Relaxed structures from a DFT study of these cases:
- a Ge dangling bond (backed by two Si and one Ge) with added H near the interface of SiO2 on relaxed Si0.75Ge0.25(001)
- a Ge dangling bond (backed by two Si and one Ge) near the interface of SiO2 on relaxed Si0.75Ge0.25(001)

They can include metastable forms and reference structures, such as a clean host or a free molecule. Learned potentials proposed many of the starting structures, and made any amorphous part.

A periodic cell (Ge24H5O72Si112, charge +1), relaxed in r2SCAN:
213
Lattice="10.9898 0 0 0 10.9898 0 0.0872 0.6446 30.3031" pbc="T T T"
H 2.728 8.341 0.03
O 10.629 5.251 0.137
O 10.904 0.369 0.292
O 5.274 9.125 0.422
O 3.497 10.95 0.371
Ge 6.593 1.204 0.524
Ge 1.718 7.314 0.521
Si 4.676 4.696 0.681
Si 6.556 6.257 0.698
Si 0.941 1.535 0.817
Si 9.852 10.187 0.756
Si 9.495 4.361 0.881
Si 5.759 8.223 1.704
Si 2.723 0.397 1.782
Si 5.58 2.902 1.917
Si 2.86 5.688 1.862
Si 0.097 8.49 1.897
Si 8.19 0.199 2.025
Si 10.807 2.96 2.18
Si 8.19 5.659 2.244
Si 4.136 1.604 3.247
Si 1.433 4.329 3.246
Si 4.197 7.085 3.207
Si 1.523 9.816 3.212
Si 9.676 7.146 3.299
Si 6.932 9.66 3.253
Si 6.909 4.152 3.447
Si 9.506 1.539 3.463
Ge 0.048 0.127 4.641
Ge 5.492 0.109 4.58
Si 2.787 2.962 4.636
Ge 0.041 5.691 4.646
Si 2.844 8.436 4.605
Ge 5.492 5.644 4.662
Si 8.326 8.447 4.705
Si 8.25 2.897 4.859
Ge 1.422 1.571 6.035
Ge 1.447 7.09 6.044
Si 4.152 9.756 6.033
Ge 6.853 1.48 6.119
Si 4.118 4.29 6.074
Si 9.655 4.314 6.088
Ge 6.936 7.039 6.061
Si 9.668 9.782 6.099
Si 5.482 2.926 7.449
Si 11.005 2.927 7.42
Si 2.795 5.675 7.436
Si 5.532 8.435 7.422
Si 2.784 11.112 7.387
Si 8.298 5.661 7.463
Si 0.038 8.422 7.459
Si 8.298 11.135 7.468
Si 4.14 1.488 8.745
Si 1.371 4.32 8.749
Si 9.646 1.563 8.797
Si 6.928 4.257 8.794
Si 4.147 7.078 8.78
Si 9.64 7.059 8.813
Si 1.435 9.774 8.802
Si 6.917 9.776 8.8
Si 2.563 2.717 9.957
Ge 5.577 5.72 10.13
Si 8.316 2.933 10.175
Ge 10.993 5.644 10.192
Si 2.816 8.434 10.18
Si 8.287 8.448 10.164
Ge 11.013 11.143 10.177
Ge 5.533 11.161 10.193
H 3.631 3.511 10.836
Ge 6.956 1.59 11.604
Si 9.635 4.269 11.603
Ge 1.434 7.037 11.57
Ge 6.941 7.096 11.603
Si 4.17 9.778 11.579
Si 9.624 9.775 11.562
Ge 1.399 1.553 11.65
Si 4.383 4.536 11.799
Si 8.294 5.661 12.95
Si 10.979 8.399 12.896
Si 5.628 3.001 13.034
Si 11.023 2.98 13.019
Si 2.756 5.661 13.038
Si 5.509 8.434 12.986
Si 2.872 11.174 12.952
Si 8.332 11.159 12.973
Si 1.385 9.787 14.148
Si 4.25 1.607 14.309
Si 9.659 1.597 14.345
Si 9.666 6.988 14.296
Si 4.098 7.075 14.346
Si 6.973 9.751 14.297
Si 6.925 4.43 14.414
Si 1.439 4.266 14.454
Si 2.651 8.44 15.587
Ge 0.082 11.141 15.641
Si 8.32 3.029 15.671
Si 8.341 8.38 15.653
Ge 5.683 11.184 15.664
Si 2.832 2.833 15.763
Ge 0.065 5.729 15.831
Ge 5.476 5.82 15.817
Ge 3.758 10.163 16.723
Si 2.011 0.828 16.855
Si 10.118 9.344 16.857
Si 7.113 1.589 17.018
Si 0.884 7.71 16.983
Si 4.206 4.242 17.098
Ge 9.774 4.14 17.223
Si 6.901 7.26 17.161
H 10.793 3.08 17.657
O 8.361 0.956 17.904
O 7.546 6.119 18.115
O 3.266 5.085 18.189
O 6.324 8.403 18.195
H 3.958 9.761 18.172
Si 5.469 2.627 18.293
O 9.723 9.763 18.405
O 1.838 0.681 18.513
O 1.115 7.613 18.627
O 4.336 1.508 18.7
Si 8.739 5.431 18.959
Si 8.835 10.939 19.079
O 0.861 5.129 19.314
Si 2.888 1.518 19.43
O 2.224 2.97 19.369
Si 2.352 4.545 19.422
O 9.757 6.606 19.452
O 6.107 3.143 19.686
Si 0.369 6.628 19.679
Si 6.457 9.071 19.672
O 7.469 10.323 19.687
O 9.719 0.721 20.205
O 4.999 9.592 20.18
O 8.076 4.75 20.275
Si 6.621 4.219 20.761
O 5.529 5.406 20.833
O 6.993 8 20.775
O 2.964 4.918 20.856
O 3.788 7.384 20.876
O 3.117 1.08 20.95
O 0.768 6.94 21.202
Si 4.107 5.894 21.413
Si 4.184 8.863 21.39
Si 10.248 11.3 21.689
O 2.859 9.657 21.833
O 9.922 9.725 21.825
O 0.841 0.477 21.965
Si 2.426 11.199 22.12
O 6.762 3.457 22.164
Si 6.731 8.034 22.384
O 5.255 8.689 22.617
O 9.425 1.128 22.808
Si 0.439 6.656 22.758
O 6.846 6.534 22.946
O 4.042 5.852 23.019
O 10.935 5.158 23.122
O 10.114 7.499 23.123
Si 9.436 8.939 23.143
O 7.826 8.92 23.157
O 2.983 0.593 23.582
O 1.753 7.003 23.643
Si 6.343 3.094 23.679
O 4.984 2.243 23.752
Si 9.054 1.835 24.213
O 7.487 2.155 24.29
O 9.908 3.177 24.337
Si 3.1 6.329 24.251
Si 10.04 4.763 24.422
Si 7.046 5.873 24.412
O 6.205 4.489 24.497
O 8.604 5.496 24.541
O 9.936 9.606 24.489
Si 3.926 1.392 24.627
O 2.771 5.034 25.14
O 3.901 7.401 25.156
O 2.999 2.438 25.428
O 9.374 0.926 25.501
O 6.504 6.946 25.508
O 4.649 11.426 25.729
O 10.838 5.155 25.767
Si 10.081 10.506 25.782
O 0.679 10.69 26.015
Si 3.143 3.859 26.168
Si 5.135 7.517 26.205
O 5.233 9.057 26.695
O 4.6 4.044 26.841
Si 4.493 10.462 27.035
O 9.415 9.793 27.079
Si 10.571 5.107 27.349
O 2.913 10.238 27.304
O 2.156 3.889 27.421
Si 1.441 10.853 27.427
O 4.869 6.588 27.505
O 9.076 5.634 27.695
O 1.388 1.414 27.821
O 10.71 3.589 27.948
Si 5.135 5.058 27.976
O 0.659 6.127 28.023
O 6.702 4.689 28.111
Si 1.181 2.94 28.26
O 5.066 11.097 28.433
Si 10.049 9.513 28.536
O 0.617 9.994 28.527
Si 7.945 5.419 28.822
O 10.075 7.969 28.966
O 4.425 4.891 29.426
Si 0.301 6.959 29.367
O 7.374 6.802 29.496
H 7.4 2.387 29.603
O 9.227 10.32 29.67
O 1.541 3.037 29.828
O 8.559 4.473 30.007
Si 5.058 11.223 30.067

A periodic cell (Ge24H5O72Si112, net moment 1 μB), relaxed in r2SCAN:
213
Lattice="10.9898 0 0 0 10.9898 0 0.0872 0.6446 30.3031" pbc="T T T"
H 2.719 8.354 0.025
O 10.622 5.26 0.14
O 10.897 0.394 0.287
O 5.261 9.143 0.432
O 3.492 10.98 0.361
Ge 6.592 1.221 0.535
Ge 1.712 7.332 0.537
Si 4.666 4.716 0.687
Si 6.546 6.277 0.702
Si 0.934 1.561 0.817
Si 9.85 10.212 0.765
Si 9.484 4.378 0.891
Si 5.754 8.241 1.717
Si 2.718 0.43 1.776
Si 5.564 2.92 1.917
Si 2.858 5.712 1.88
Si 0.093 8.517 1.908
Si 8.19 0.217 2.039
Si 10.802 2.981 2.188
Si 8.177 5.679 2.247
Si 4.193 7.117 3.224
Si 1.52 9.861 3.206
Si 4.129 1.622 3.257
Si 1.427 4.35 3.256
Si 9.665 7.166 3.301
Si 6.927 9.678 3.266
Si 6.885 4.173 3.443
Si 9.505 1.562 3.476
Ge 5.487 0.127 4.597
Si 2.783 2.981 4.649
Ge 0.032 5.715 4.649
Si 2.846 8.502 4.6
Ge 0.051 0.155 4.659
Ge 5.479 5.661 4.679
Si 8.322 8.464 4.717
Si 8.226 2.921 4.849
Ge 1.44 7.153 6.007
Ge 6.85 1.5 6.131
Ge 1.434 1.59 6.064
Si 4.107 4.303 6.098
Si 9.631 4.331 6.073
Ge 6.929 7.052 6.071
Si 4.147 9.796 6.07
Si 9.668 9.803 6.107
Si 10.964 2.938 7.393
Si 2.778 5.755 7.389
Si 5.526 8.443 7.435
Si 2.803 0.176 7.453
Si 8.301 0.159 7.478
Si 5.484 2.937 7.473
Si 8.297 5.676 7.472
Si 0.04 8.447 7.467
Si 1.165 4.547 8.554
Si 4.2 1.503 8.829
Si 9.655 1.571 8.811
Si 6.928 4.273 8.803
Si 4.151 7.072 8.793
Si 9.623 7.093 8.816
Si 1.444 9.788 8.818
Si 6.937 9.763 8.807
H 2.157 3.659 9.497
Si 8.313 2.931 10.18
Ge 5.52 5.655 10.161
Ge 10.949 5.696 10.2
Si 2.821 8.43 10.189
Si 8.275 8.446 10.176
Ge 5.579 11.129 10.203
Ge 0.051 11.165 10.193
Si 3.068 2.701 10.441
Ge 6.97 1.575 11.623
Si 9.647 4.254 11.602
Ge 1.456 7.013 11.581
Ge 6.918 7.054 11.584
Si 4.183 9.768 11.589
Si 9.643 9.771 11.557
Ge 1.445 1.533 11.682
Si 4.235 4.291 11.652
Si 8.291 5.641 12.94
Si 10.99 8.379 12.89
Si 0.056 2.966 13.017
Si 5.611 2.995 13.012
Si 2.798 5.592 12.992
Si 5.517 8.406 12.983
Si 2.875 11.135 12.987
Si 8.353 11.142 12.976
Si 1.396 9.739 14.166
Si 4.274 1.581 14.31
Si 9.678 1.58 14.34
Si 4.101 7.026 14.318
Si 9.669 6.967 14.284
Si 6.985 9.729 14.292
Si 1.456 4.258 14.442
Si 6.926 4.396 14.398
Si 2.666 8.386 15.587
Si 8.355 8.361 15.65
Ge 0.096 11.12 15.639
Si 8.328 3.009 15.658
Ge 5.696 11.156 15.67
Si 2.843 2.811 15.753
Ge 0.074 5.713 15.819
Ge 5.489 5.796 15.802
Ge 3.765 10.126 16.715
Si 2.027 0.803 16.848
Si 10.133 9.325 16.855
Si 7.125 1.571 17.011
Si 0.895 7.687 16.98
Si 4.213 4.224 17.086
Si 6.905 7.241 17.149
Ge 9.78 4.123 17.207
H 10.796 3.071 17.67
O 8.37 0.951 17.916
O 7.545 6.108 18.121
O 3.275 5.066 18.189
O 6.333 8.387 18.192
H 3.949 9.732 18.169
Si 5.479 2.615 18.279
O 9.737 9.749 18.408
O 1.854 0.662 18.513
O 1.122 7.589 18.631
O 4.353 1.489 18.7
Si 8.746 5.409 18.944
Si 8.848 10.926 19.075
O 0.868 5.104 19.325
Si 2.906 1.5 19.422
O 2.239 2.951 19.383
Si 2.362 4.527 19.418
O 9.761 6.582 19.454
O 6.101 3.134 19.684
Si 0.372 6.605 19.674
Si 6.468 9.059 19.662
O 7.486 10.306 19.692
O 9.729 0.708 20.21
O 5.014 9.586 20.181
O 8.083 4.732 20.268
Si 6.626 4.21 20.748
O 5.539 5.403 20.834
O 6.998 7.988 20.774
O 3.135 1.064 20.948
O 2.972 4.91 20.855
O 3.795 7.379 20.87
O 0.766 6.925 21.201
Si 4.114 5.888 21.404
Si 4.194 8.857 21.384
Si 10.261 11.297 21.691
O 2.869 9.647 21.837
O 9.935 9.723 21.843
O 0.855 0.472 21.969
Si 2.439 11.191 22.117
O 6.765 3.456 22.159
Si 6.735 8.027 22.378
O 5.26 8.68 22.616
O 9.445 1.135 22.811
Si 0.436 6.646 22.753
O 6.852 6.529 22.947
O 4.046 5.855 23.012
O 10.93 5.149 23.127
O 10.113 7.489 23.126
Si 9.438 8.931 23.15
O 7.829 8.915 23.154
O 2.993 0.586 23.582
O 1.749 6.995 23.641
O 4.992 2.236 23.749
Si 6.347 3.094 23.672
Si 9.062 1.836 24.216
Si 3.102 6.329 24.242
O 7.496 2.16 24.285
O 9.917 3.175 24.365
Si 10.04 4.765 24.432
Si 7.041 5.869 24.413
O 6.2 4.486 24.494
O 8.598 5.486 24.547
O 9.926 9.586 24.507
Si 3.933 1.389 24.626
O 2.78 5.032 25.131
O 3.896 7.406 25.148
O 3.006 2.439 25.425
O 9.368 0.917 25.499
O 6.496 6.946 25.506
O 4.657 11.429 25.732
O 10.834 5.18 25.771
Si 10.076 10.5 25.789
O 0.674 10.687 26.015
Si 3.143 3.86 26.165
Si 5.127 7.521 26.201
O 5.224 9.06 26.693
O 4.595 4.045 26.85
Si 4.493 10.47 27.041
O 9.411 9.8 27.091
O 2.91 10.257 27.302
O 2.143 3.896 27.406
Si 10.562 5.128 27.355
Si 1.435 10.865 27.428
O 4.854 6.592 27.497
O 9.064 5.653 27.695
O 1.369 1.428 27.809
O 10.697 3.606 27.941
Si 5.125 5.067 27.983
O 0.652 6.144 28.03
O 6.694 4.705 28.114
Si 1.167 2.954 28.254
O 5.069 11.101 28.436
O 0.616 10.006 28.53
Si 10.046 9.526 28.55
Si 7.936 5.438 28.828
O 10.071 7.982 28.976
O 4.409 4.911 29.428
Si 0.299 6.974 29.381
O 7.362 6.821 29.494
H 7.395 2.397 29.608
O 9.225 10.341 29.676
O 1.53 3.057 29.818
O 8.553 4.492 30.008
Si 5.056 11.24 30.075

A periodic cell (Ge24H5O72Si112, charge +1), relaxed in r2SCAN:
213
Lattice="10.9898 0 0 0 10.9898 0 0.0872 0.6446 30.3031" pbc="T T T"
H 2.748 8.349 0.049
O 10.671 5.237 0.137
O 10.917 0.371 0.31
O 5.308 9.127 0.428
O 3.51 10.929 0.354
Ge 6.614 1.203 0.53
Ge 1.734 7.322 0.533
Si 4.697 4.699 0.696
Si 6.575 6.259 0.714
Si 0.963 1.534 0.821
Si 9.867 10.19 0.778
Si 9.525 4.362 0.879
Si 5.784 8.231 1.716
Si 2.744 0.378 1.767
Si 5.605 2.903 1.925
Si 2.88 5.698 1.874
Si 0.117 8.495 1.919
Si 8.207 0.206 2.045
Si 10.831 2.961 2.189
Si 8.227 5.666 2.244
Si 4.17 1.565 3.224
Si 4.203 7.111 3.218
Si 1.542 9.825 3.23
Si 1.454 4.338 3.253
Si 9.701 7.146 3.321
Si 6.955 9.659 3.27
Si 6.955 4.149 3.446
Si 9.532 1.547 3.48
Ge 5.516 0.1 4.601
Si 2.782 2.894 4.591
Ge 5.559 5.699 4.638
Si 2.871 8.469 4.641
Ge 0.07 0.14 4.669
Ge 0.055 5.681 4.672
Si 8.35 8.452 4.725
Si 8.284 2.905 4.885
Si 4.359 4.073 5.865
Ge 1.414 7.148 6.047
Ge 6.904 1.456 6.128
Ge 1.439 1.578 6.086
Si 9.678 4.321 6.132
Ge 6.962 7.059 6.102
Si 4.162 9.796 6.084
Si 9.679 9.798 6.121
H 3.368 4.843 6.84
Si 5.544 8.459 7.447
Si 2.811 0.172 7.463
Si 5.557 2.871 7.495
Si 0.046 2.952 7.473
Si 8.316 5.673 7.496
Si 0.03 8.462 7.502
Si 8.326 11.135 7.503
Si 2.57 5.909 7.708
Si 4.127 1.569 8.84
Si 9.663 1.576 8.832
Si 6.935 4.284 8.822
Si 9.639 7.079 8.848
Si 1.441 9.805 8.843
Si 6.923 9.791 8.832
Si 1.364 4.285 8.899
Si 4.195 7.13 8.867
Si 8.311 2.939 10.202
Si 2.807 2.962 10.212
Ge 5.522 5.655 10.2
Si 8.271 8.45 10.201
Si 2.806 8.464 10.238
Ge 0.046 11.179 10.226
Ge 5.536 11.181 10.214
Ge 10.964 5.668 10.254
Ge 1.449 1.612 11.644
Ge 6.948 1.597 11.638
Si 4.143 4.301 11.61
Si 9.616 4.269 11.647
Ge 1.433 7.041 11.62
Ge 6.909 7.074 11.612
Si 4.172 9.807 11.62
Si 9.624 9.789 11.578
Si 10.964 8.407 12.919
Si 0.039 2.975 13.038
Si 5.549 3.014 12.985
Si 2.781 5.616 13.014
Si 8.265 5.661 12.975
Si 5.499 8.428 13.004
Si 2.853 11.193 12.981
Si 8.327 11.161 12.993
Si 1.371 9.793 14.165
Si 4.252 1.607 14.326
Si 9.65 6.988 14.31
Si 4.078 7.054 14.336
Si 6.967 9.748 14.311
Si 9.652 1.6 14.357
Si 6.865 4.413 14.392
Si 1.436 4.278 14.46
Si 2.639 8.428 15.584
Si 8.282 3.028 15.655
Si 8.333 8.38 15.669
Ge 0.07 11.146 15.66
Ge 5.674 11.177 15.68
Si 2.823 2.834 15.771
Ge 0.055 5.729 15.837
Ge 5.458 5.818 15.821
Ge 3.745 10.151 16.727
Si 2.006 0.826 16.864
Si 10.111 9.345 16.871
Si 7.106 1.585 17.026
Si 0.875 7.708 16.988
Si 4.195 4.242 17.109
Ge 9.742 4.143 17.207
Si 6.883 7.257 17.166
H 10.753 3.075 17.645
O 8.356 0.965 17.92
O 7.523 6.121 18.131
O 3.258 5.08 18.208
O 6.309 8.405 18.2
H 3.938 9.747 18.177
Si 5.461 2.625 18.298
O 9.717 9.764 18.42
O 1.832 0.676 18.523
O 1.108 7.604 18.634
O 4.33 1.503 18.704
Si 8.725 5.427 18.956
Si 8.827 10.941 19.09
O 0.849 5.117 19.325
Si 2.885 1.511 19.438
O 2.219 2.962 19.392
Si 2.342 4.538 19.436
O 9.746 6.599 19.452
O 6.097 3.132 19.697
Si 0.358 6.619 19.681
Si 6.448 9.071 19.675
O 7.461 10.323 19.695
O 9.709 0.717 20.224
O 4.993 9.592 20.193
O 8.07 4.743 20.276
Si 6.618 4.211 20.764
O 5.523 5.396 20.843
O 6.986 7.998 20.778
O 2.951 4.917 20.872
O 3.785 7.379 20.881
O 3.121 1.067 20.957
O 0.754 6.934 21.206
Si 4.102 5.889 21.417
Si 4.179 8.858 21.398
Si 10.247 11.298 21.703
O 2.854 9.648 21.849
O 9.927 9.722 21.848
O 0.842 0.476 21.974
Si 2.425 11.192 22.127
O 6.769 3.453 22.17
Si 6.727 8.029 22.386
O 5.251 8.679 22.626
O 9.432 1.126 22.828
Si 0.429 6.645 22.76
O 6.85 6.528 22.949
O 4.044 5.853 23.025
O 10.922 5.146 23.124
O 10.107 7.489 23.137
O 7.821 8.915 23.161
Si 9.431 8.93 23.157
O 2.981 0.589 23.59
O 1.744 6.984 23.65
Si 6.346 3.09 23.682
O 4.989 2.233 23.752
Si 9.057 1.831 24.232
O 7.492 2.159 24.305
Si 3.097 6.321 24.253
O 9.917 3.168 24.374
Si 10.037 4.758 24.43
Si 7.04 5.865 24.413
O 6.195 4.484 24.5
O 9.919 9.584 24.515
Si 3.933 1.384 24.628
O 8.596 5.48 24.554
O 2.783 5.022 25.144
O 3.889 7.395 25.167
O 3.015 2.428 25.445
O 9.37 0.914 25.518
O 6.496 6.938 25.511
O 4.662 11.416 25.726
O 10.839 5.171 25.768
Si 10.076 10.494 25.798
O 0.676 10.673 26.026
Si 3.156 3.852 26.175
Si 5.129 7.51 26.207
O 5.228 9.049 26.701
O 4.609 4.037 26.861
Si 4.501 10.46 27.034
O 9.418 9.789 27.105
Si 10.58 5.126 27.35
O 2.92 10.259 27.319
O 2.163 3.888 27.425
Si 1.44 10.856 27.434
O 4.868 6.585 27.514
O 9.086 5.656 27.705
O 1.362 1.419 27.821
O 10.715 3.612 27.959
Si 5.143 5.059 27.987
O 0.672 6.148 28.018
O 6.713 4.697 28.125
Si 1.18 2.946 28.261
O 5.093 11.091 28.43
O 0.627 9.995 28.543
Si 10.058 9.514 28.558
Si 7.957 5.43 28.829
O 10.087 7.972 29.002
O 4.44 4.896 29.444
Si 0.322 6.964 29.373
O 7.384 6.81 29.51
H 7.43 2.389 29.615
O 9.239 10.321 29.695
O 1.55 3.036 29.829
O 8.577 4.485 30.014
Si 5.08 11.218 30.06

A periodic cell (Ge24H5O72Si112, charge -1), relaxed in r2SCAN:
213
Lattice="10.9898 0 0 0 10.9898 0 0.0872 0.6446 30.3031" pbc="T T T"
H 2.708 8.343 0.016
O 10.604 5.254 0.133
O 10.889 0.398 0.278
O 5.259 9.136 0.428
O 3.481 10.973 0.365
Ge 6.581 1.221 0.548
Ge 1.705 7.328 0.551
Si 4.659 4.717 0.692
Si 6.538 6.276 0.71
Si 0.927 1.561 0.823
Si 9.845 10.216 0.771
Si 9.473 4.373 0.9
Si 5.745 8.241 1.726
Si 2.708 0.43 1.783
Si 5.546 2.922 1.92
Si 2.855 5.709 1.893
Si 0.084 8.521 1.916
Si 8.186 0.216 2.048
Si 10.796 2.98 2.195
Si 8.167 5.673 2.254
Si 4.187 7.124 3.231
Si 1.512 9.866 3.212
Si 4.117 1.622 3.263
Si 1.419 4.348 3.265
Si 9.657 7.163 3.305
Si 6.92 9.676 3.271
Si 9.497 1.561 3.486
Si 6.864 4.172 3.45
Ge 5.479 0.126 4.596
Si 2.839 8.508 4.601
Ge 0.038 0.154 4.661
Si 2.776 2.98 4.659
Ge 0.024 5.717 4.652
Ge 5.465 5.663 4.685
Si 8.317 8.462 4.721
Si 8.214 2.924 4.85
Ge 1.438 7.151 6.014
Ge 6.84 1.498 6.135
Ge 1.425 1.582 6.073
Si 4.101 4.302 6.109
Si 9.627 4.327 6.072
Ge 6.924 7.049 6.079
Si 4.145 9.796 6.075
Si 9.664 9.8 6.114
Si 10.951 2.94 7.386
Si 2.764 5.753 7.39
Si 5.518 8.444 7.437
Si 2.808 0.178 7.455
Si 8.3 0.159 7.479
Si 5.473 2.939 7.476
Si 8.301 5.672 7.472
Si 0.036 8.444 7.472
Si 1.142 4.551 8.538
Si 4.197 1.504 8.839
Si 9.653 1.567 8.807
Si 6.923 4.273 8.802
Si 4.146 7.069 8.788
Si 9.628 7.083 8.819
Si 1.444 9.791 8.816
Si 6.935 9.762 8.809
H 2.151 3.655 9.49
Si 8.316 2.932 10.177
Ge 5.516 5.654 10.158
Ge 10.951 5.689 10.197
Si 2.823 8.427 10.186
Si 8.278 8.444 10.171
Ge 5.575 11.128 10.201
Ge 0.048 11.17 10.188
Si 3.073 2.702 10.446
Ge 6.971 1.574 11.618
Si 9.65 4.253 11.601
Ge 1.458 7.008 11.581
Ge 6.918 7.052 11.579
Si 4.184 9.767 11.586
Si 9.646 9.772 11.551
Ge 1.447 1.534 11.68
Si 4.238 4.284 11.65
Si 8.293 5.641 12.933
Si 10.993 8.379 12.884
Si 0.057 2.967 13.01
Si 5.614 2.999 13.004
Si 2.804 5.593 12.985
Si 5.519 8.405 12.977
Si 2.879 11.143 12.974
Si 8.36 11.142 12.968
Si 1.404 9.739 14.157
Si 4.28 1.585 14.299
Si 9.685 1.579 14.334
Si 4.106 7.024 14.313
Si 9.672 6.966 14.276
Si 6.991 9.729 14.284
Si 1.461 4.257 14.431
Si 6.935 4.394 14.396
Si 2.67 8.383 15.582
Si 8.36 8.361 15.645
Ge 0.104 11.12 15.634
Si 2.849 2.81 15.747
Si 8.338 3.011 15.653
Ge 5.702 11.159 15.661
Ge 0.083 5.715 15.81
Ge 5.498 5.793 15.797
Ge 3.77 10.126 16.705
Si 2.034 0.804 16.842
Si 10.141 9.323 16.848
Si 7.131 1.572 17.002
Si 0.902 7.686 16.976
Si 4.218 4.224 17.078
Si 6.912 7.24 17.142
Ge 9.79 4.124 17.201
H 10.803 3.077 17.686
O 8.371 0.958 17.924
O 7.551 6.116 18.129
O 3.282 5.061 18.193
O 6.336 8.386 18.192
H 3.954 9.734 18.161
Si 5.485 2.618 18.267
O 9.743 9.75 18.405
O 1.863 0.662 18.513
O 1.129 7.589 18.634
O 4.364 1.493 18.707
Si 8.754 5.409 18.938
Si 8.854 10.925 19.069
O 0.874 5.103 19.334
Si 2.914 1.499 19.419
O 2.242 2.949 19.398
Si 2.369 4.524 19.418
O 9.766 6.581 19.463
O 6.105 3.139 19.677
Si 0.378 6.606 19.672
Si 6.475 9.058 19.657
O 7.497 10.301 19.698
O 9.735 0.704 20.211
O 5.023 9.588 20.186
O 8.09 4.734 20.268
Si 6.633 4.212 20.74
O 5.546 5.405 20.839
O 7.001 7.987 20.774
O 3.142 1.06 20.948
O 2.978 4.91 20.858
O 3.801 7.38 20.872
O 0.769 6.927 21.203
Si 4.119 5.888 21.403
Si 4.201 8.858 21.383
Si 10.268 11.296 21.689
O 2.876 9.646 21.841
O 9.945 9.722 21.848
O 0.861 0.47 21.973
Si 2.447 11.191 22.116
O 6.768 3.457 22.154
Si 6.74 8.027 22.376
O 5.265 8.68 22.618
O 9.453 1.135 22.811
Si 0.439 6.646 22.753
O 6.858 6.531 22.948
O 4.049 5.857 23.013
O 10.934 5.15 23.132
O 10.115 7.489 23.13
O 7.832 8.916 23.152
Si 9.441 8.931 23.152
O 2.999 0.587 23.583
O 1.751 6.998 23.641
O 4.998 2.235 23.747
Si 6.351 3.095 23.665
Si 9.067 1.837 24.213
Si 3.104 6.331 24.241
O 7.501 2.163 24.279
O 9.922 3.176 24.365
Si 10.043 4.767 24.436
Si 7.043 5.87 24.413
O 6.201 4.486 24.491
O 8.598 5.484 24.547
O 9.924 9.585 24.511
Si 3.937 1.392 24.627
O 2.778 5.036 25.131
O 3.898 7.41 25.145
O 3.01 2.446 25.419
O 9.367 0.917 25.497
O 6.497 6.948 25.504
O 4.66 11.435 25.735
O 10.831 5.182 25.776
Si 10.075 10.501 25.793
O 0.673 10.69 26.012
Si 3.143 3.864 26.167
Si 5.128 7.525 26.201
O 5.226 9.065 26.688
O 4.594 4.053 26.848
Si 4.494 10.473 27.046
O 9.41 9.803 27.093
O 2.909 10.256 27.29
O 2.139 3.895 27.404
Si 10.557 5.128 27.362
Si 1.435 10.866 27.427
O 4.852 6.597 27.494
O 9.058 5.647 27.696
O 1.373 1.431 27.801
O 10.695 3.601 27.935
Si 5.121 5.072 27.988
O 0.649 6.141 28.034
O 6.69 4.709 28.111
Si 1.165 2.953 28.258
O 5.061 11.101 28.441
O 0.616 10.008 28.526
Si 10.046 9.528 28.555
Si 7.931 5.437 28.836
O 10.073 7.981 28.967
O 4.398 4.919 29.425
Si 0.297 6.972 29.39
O 7.357 6.821 29.496
H 7.374 2.391 29.61
O 9.224 10.342 29.675
O 1.525 3.056 29.818
O 8.545 4.485 30.009
Si 5.05 11.239 30.087
